Relaxed crystal structures

BaNiSb2O6 (R3), relaxed in r2SCAN+U:
{"group": "R3", "cell": {"a": 5.684, "c": 14.437}, "sites": [["Ba", "3a", 0, 0, 0.255], ["Ni", "3a", 0, 0, 0.0096], ["Sb", "3a", 0, 0, 0.4897], ["Sb", "3a", 0, 0, 0.7975], ["O", "9b", 0.2287, 0.8892, 0.0824], ["O", "9b", 0.8148, 0.1304, 0.8977]]}

Ba2NiMnO6 (Fm-3m), relaxed in r2SCAN+U:
{"group": "Fm-3m", "cell": {"a": 7.972}, "sites": [["Ba", "8c", 0.25, 0.25, 0.25], ["Ni", "4a", 0, 0, 0], ["Mn", "4b", 0.5, 0.5, 0.5], ["O", "24e", 0.2604, 0, 0]]}

Ba2NiTcO6 (R-3m), relaxed in r2SCAN+U:
{"group": "R-3m", "cell": {"a": 5.757, "c": 28.216}, "sites": [["Ba", "6c", 0, 0, 0.1273], ["Ba", "6c", 0, 0, 0.2857], ["Tc", "3a", 0, 0, 0], ["Tc", "3b", 0, 0, 0.5], ["Ni", "6c", 0, 0, 0.4073], ["O", "18h", 0.1543, 0.8457, 0.4593], ["O", "18h", 0.1584, 0.8416, 0.0383]]}

Ba2NiTcO6 (P63mc), relaxed in r2SCAN+U:
{"group": "P6_3mc", "cell": {"a": 5.75, "c": 9.464}, "sites": [["Ba", "2a", 0, 0, 0], ["Ba", "2b", "1/3", "2/3", 0.2606], ["Tc", "2b", "1/3", "2/3", 0.6299], ["Ni", "2b", "1/3", "2/3", 0.9067], ["O", "6c", 0.4939, 0.5061, 0.5181], ["O", "6c", 0.1806, 0.8194, 0.7537]]}
